Relaxed crystal structures

La2Rh3Bi2 (I213), relaxed in r2SCAN:
{"group": "I2_13", "cell": {"a": 8.842}, "sites": [["La", "8a", 0.0105, 0.0105, 0.0105], ["Rh", "12b", 0.2213, 0, 0.25], ["Bi", "8a", 0.2929, 0.2929, 0.2929]]}

MnRhAl2 (I4/mmm), relaxed in r2SCAN:
{"group": "I4/mmm", "cell": {"a": 4.093, "c": 6.52}, "sites": [["Mn", "2a", 0, 0, 0], ["Rh", "2b", 0, 0, 0.5], ["Al", "4d", 0, 0.5, 0.25]]}

FeRhGa2 (I4/mmm), relaxed in r2SCAN:
{"group": "I4/mmm", "cell": {"a": 4.023, "c": 6.572}, "sites": [["Fe", "2a", 0, 0, 0], ["Rh", "2b", 0, 0, 0.5], ["Ga", "4d", 0, 0.5, 0.25]]}

FeRh3Al4 (Im-3m), relaxed in r2SCAN:
{"group": "Im-3m", "cell": {"a": 5.893}, "sites": [["Fe", "2a", 0, 0, 0], ["Rh", "6b", 0, 0.5, 0.5], ["Al", "8c", 0.25, 0.25, 0.25]]}

FeRh2Al3 (P4/mmm), relaxed in r2SCAN:
{"group": "P4/mmm", "cell": {"a": 2.936, "c": 9.024}, "sites": [["Fe", "1a", 0, 0, 0], ["Rh", "2g", 0, 0, 0.3324], ["Al", "2h", 0.5, 0.5, 0.1629], ["Al", "1d", 0.5, 0.5, 0.5]]}

MnRh3Al4 (Im-3m), relaxed in revTPSS:
{"group": "Im-3m", "cell": {"a": 5.921}, "sites": [["Mn", "2a", 0, 0, 0], ["Rh", "6b", 0, 0.5, 0.5], ["Al", "8c", 0.25, 0.25, 0.25]]}

TiFeRhSn (F-43m), relaxed in r2SCAN:
{"group": "F-43m", "cell": {"a": 6.221}, "sites": [["Sn", "4a", 0, 0, 0], ["Ti", "4b", 0.5, 0.5, 0.5], ["Fe", "4c", 0.25, 0.25, 0.25], ["Rh", "4d", 0.75, 0.75, 0.75]]}

Fe2Rh3Al5 (P4/mmm), relaxed in r2SCAN:
{"group": "P4/mmm", "cell": {"a": 2.945, "c": 14.857}, "sites": [["Al", "1c", 0.5, 0.5, 0], ["Fe", "2g", 0, 0, 0.098], ["Al", "2h", 0.5, 0.5, 0.1951], ["Rh", "2g", 0, 0, 0.2979], ["Al", "2h", 0.5, 0.5, 0.3982], ["Rh", "1b", 0, 0, 0.5]]}

Ti4Fe3Rh4Sn4 (P-43m), relaxed in r2SCAN:
{"group": "P-43m", "cell": {"a": 6.205}, "sites": [["Fe", "3c", 0, 0.5, 0.5], ["Rh", "1b", 0.5, 0.5, 0.5], ["Rh", "3d", 0.5, 0, 0], ["Ti", "4e", 0.2502, 0.2502, 0.2502], ["Sn", "4e", 0.7551, 0.7551, 0.7551]]}

Ti5Fe3Rh5Sn5 (I-4m2), relaxed in LDA:
{"group": "I-4m2", "cell": {"a": 4.297, "c": 30.231}, "sites": [["Fe", "2a", 0, 0, 0], ["Fe", "4e", 0, 0, 0.1993], ["Rh", "2b", 0, 0, 0.5], ["Rh", "4e", 0, 0, 0.1002], ["Rh", "4e", 0, 0, 0.2999], ["Ti", "2c", 0, 0.5, 0.25], ["Ti", "4f", 0, 0.5, 0.0495], ["Ti", "4f", 0, 0.5, 0.6496], ["Sn", "2d", 0, 0.5, 0.75], ["Sn", "4f", 0, 0.5, 0.1478], ["Sn", "4f", 0, 0.5, 0.5521]]}

Ti2FeRh2Sn2 (P-4m2), relaxed in r2SCAN:
{"group": "P-4m2", "cell": {"a": 4.371, "c": 6.188}, "sites": [["Fe", "1a", 0, 0, 0], ["Rh", "1b", 0.5, 0.5, 0], ["Rh", "1d", 0, 0, 0.5], ["Ti", "2g", 0, 0.5, 0.2529], ["Sn", "2g", 0, 0.5, 0.7412]]}

Hf2FeRh2Sn2 (P-4m2), relaxed in LDA:
{"group": "P-4m2", "cell": {"a": 4.396, "c": 6.247}, "sites": [["Fe", "1a", 0, 0, 0], ["Rh", "1b", 0.5, 0.5, 0], ["Rh", "1d", 0, 0, 0.5], ["Hf", "2g", 0, 0.5, 0.2539], ["Sn", "2g", 0, 0.5, 0.7457]]}

VFeRhGa (F-43m), relaxed in revTPSS:
{"group": "F-43m", "cell": {"a": 5.866}, "sites": [["Ga", "4a", 0, 0, 0], ["V", "4b", 0.5, 0.5, 0.5], ["Fe", "4c", 0.25, 0.25, 0.25], ["Rh", "4d", 0.75, 0.75, 0.75]]}

TiFeRhGa (F-43m), relaxed in revTPSS:
{"group": "F-43m", "cell": {"a": 5.905}, "sites": [["Ga", "4a", 0, 0, 0], ["Ti", "4b", 0.5, 0.5, 0.5], ["Fe", "4c", 0.25, 0.25, 0.25], ["Rh", "4d", 0.75, 0.75, 0.75]]}

FeRh3PdAl5 (P4mm), relaxed in r2SCAN:
{"group": "P4mm", "cell": {"a": 2.967, "c": 14.918}, "sites": [["Fe", "1a", 0, 0, 0], ["Al", "1b", 0.5, 0.5, 0.088], ["Pd", "1a", 0, 0, 0.1999], ["Al", "1b", 0.5, 0.5, 0.3031], ["Rh", "1a", 0, 0, 0.4021], ["Al", "1b", 0.5, 0.5, 0.5036], ["Rh", "1a", 0, 0, 0.6025], ["Al", "1b", 0.5, 0.5, 0.7052], ["Rh", "1a", 0, 0, 0.8026], ["Al", "1b", 0.5, 0.5, 0.9073]]}

Ti4FeCoRh4Sn4 (P-42m), relaxed in r2SCAN:
{"group": "P-42m", "cell": {"a": 6.173, "c": 6.181}, "sites": [["Fe", "1a", 0, 0, 0], ["Co", "1d", 0.5, 0.5, 0], ["Rh", "2e", 0.5, 0, 0], ["Rh", "1c", 0, 0, 0.5], ["Rh", "1b", 0.5, 0.5, 0.5], ["Ti", "4n", 0.2491, 0.2491, 0.2536], ["Sn", "4n", 0.2506, 0.2506, 0.741]]}
